Relaxed structures: In0.5625Ga0.4375As0.5P0.5/InP on InP(110)

Each layer is strained to the substrate's lattice, and an alloy is one quasirandom cell.

Bulk In0.5625Ga0.4375As0.5P0.5, strained in its (110) plane (8 As, 7 Ga, 9 In and 8 P atoms), relaxed in r2SCAN+rVV10:
32
Lattice="8.3226 0 0 0 11.77 0 0 0 8.1112" pbc="T T T"
P 2.101 4.335 0.889
In 0.036 5.874 0.921
As 6.219 10.196 0.908
In 4.081 11.697 0.931
P 6.229 4.451 0.995
In 4.126 5.921 0.976
P 2.116 10.084 1.005
In 0.088 11.65 0.977
In 6.224 2.957 3.049
As 0.116 7.426 3.032
Ga 2.144 8.822 3.044
As 0.016 1.395 3.124
As 4.15 1.361 3.119
In 2.106 2.994 3.085
P 4.028 7.342 3.136
In 6.17 8.785 3.107
As 6.124 4.599 5.082
In 0.083 5.921 5.148
Ga 4.066 5.988 5.113
As 2.093 10.281 5.087
Ga 0.04 11.731 5.109
P 2.198 4.469 5.189
As 6.229 10.398 5.19
Ga 4.118 11.761 5.155
As 0.124 1.512 7.014
P 4.039 1.478 7.016
Ga 2.157 2.961 7.046
P 4.143 7.455 7.007
Ga 6.226 8.773 7.046
In 6.177 2.912 7.083
P 0.009 7.537 7.093
Ga 2.092 8.796 7.101

A superlattice of the two layers (16 As, 14 Ga, 50 In and 48 P atoms), relaxed in r2SCAN:
128
Lattice="8.3226 0 0 0 11.77 0 0 0 32.8676" pbc="T T T"
P 2.087 4.395 1.023
P 6.231 4.433 0.992
In 0.016 5.875 0.966
As 6.235 10.256 0.975
In 0.068 11.724 1.022
In 4.105 11.741 0.98
In 4.138 5.909 1.062
P 2.103 10.183 1.096
As 0.109 7.474 3.046
In 6.221 2.987 3.08
Ga 2.14 8.872 3.09
As 0.016 1.445 3.179
As 4.148 1.403 3.171
In 2.106 3.028 3.177
P 4.03 7.389 3.179
In 6.169 8.829 3.155
As 6.119 4.643 5.106
As 2.091 10.317 5.138
Ga 4.114 0.031 5.201
In 0.076 5.968 5.172
Ga 4.064 6.038 5.159
As 6.225 10.437 5.242
Ga 0.038 11.761 5.151
P 2.195 4.524 5.256
P 4.036 1.521 7.062
As 0.122 1.552 7.05
Ga 2.154 3.006 7.101
In 6.178 2.953 7.11
P 4.14 7.498 7.055
P 0.005 7.574 7.132
Ga 2.087 8.836 7.146
Ga 6.224 8.813 7.098
P 2.096 4.378 9.053
P 6.227 4.486 9.14
In 0.03 5.914 9.079
In 4.126 5.956 9.127
As 6.217 10.234 9.075
In 0.082 11.694 9.128
In 4.08 11.737 9.088
P 2.109 10.128 9.153
In 2.104 3.037 11.244
In 6.224 3.001 11.201
As 0.115 7.459 11.199
Ga 2.141 8.856 11.18
As 0.015 1.436 11.276
As 4.149 1.405 11.276
P 4.027 7.382 11.28
In 6.171 8.821 11.275
As 6.12 4.649 13.234
As 2.093 10.312 13.212
Ga 4.116 0.028 13.305
P 2.197 4.517 13.347
In 0.077 5.972 13.333
Ga 4.067 6.043 13.263
Ga 0.04 11.758 13.25
As 6.227 10.433 13.362
As 0.115 1.547 15.142
P 4.047 1.503 15.171
In 6.178 2.939 15.212
Ga 2.156 2.987 15.189
P 4.148 7.507 15.162
Ga 2.089 8.845 15.23
P 0.002 7.584 15.296
Ga 6.226 8.85 15.259
P 2.093 4.357 17.134
In 0.021 5.887 17.223
In 4.149 5.898 17.183
P 2.093 10.2 17.175
P 6.225 10.23 17.183
In 0.016 11.694 17.218
In 4.14 11.723 17.21
P 6.24 4.431 17.266
P 0.001 1.419 19.29
P 4.164 1.43 19.287
In 2.081 2.906 19.251
In 6.246 2.91 19.311
P 0.007 7.312 19.332
P 4.159 7.312 19.305
In 2.084 8.782 19.301
In 6.242 8.785 19.29
P 2.082 4.36 21.353
P 6.245 4.365 21.399
In 0.004 5.836 21.397
In 4.162 5.834 21.38
P 2.083 10.265 21.376
P 6.244 10.261 21.368
In 0.002 11.737 21.384
In 4.164 11.736 21.376
In 2.084 2.902 23.448
In 6.243 8.785 23.446
P 0.003 1.431 23.469
P 4.163 1.43 23.461
In 6.243 2.899 23.478
P 0.004 7.318 23.464
P 4.162 7.312 23.459
In 2.085 8.79 23.46
P 2.084 4.373 25.533
In 0.005 5.847 25.54
In 4.162 5.85 25.548
P 6.243 10.258 25.524
In 0.004 11.725 25.546
In 4.162 11.726 25.539
P 6.244 4.378 25.552
P 2.084 10.252 25.551
P 0.003 1.427 27.626
P 4.164 1.427 27.619
In 2.084 2.896 27.613
In 6.244 2.898 27.625
P 0.002 7.323 27.613
P 4.164 7.316 27.636
In 2.085 8.792 27.645
In 6.243 8.792 27.605
P 2.081 4.365 29.694
P 6.246 4.361 29.709
In 0.004 5.832 29.672
In 4.162 5.83 29.711
P 2.083 10.266 29.736
P 6.244 10.27 29.68
In 0.004 11.742 29.72
In 4.162 11.738 29.708
P 0.013 7.307 31.737
In 6.244 8.747 31.716
P 0.014 1.437 31.812
P 4.152 1.451 31.784
In 2.081 2.925 31.796
In 6.245 2.913 31.81
P 4.154 7.303 31.793
In 2.084 8.783 31.814
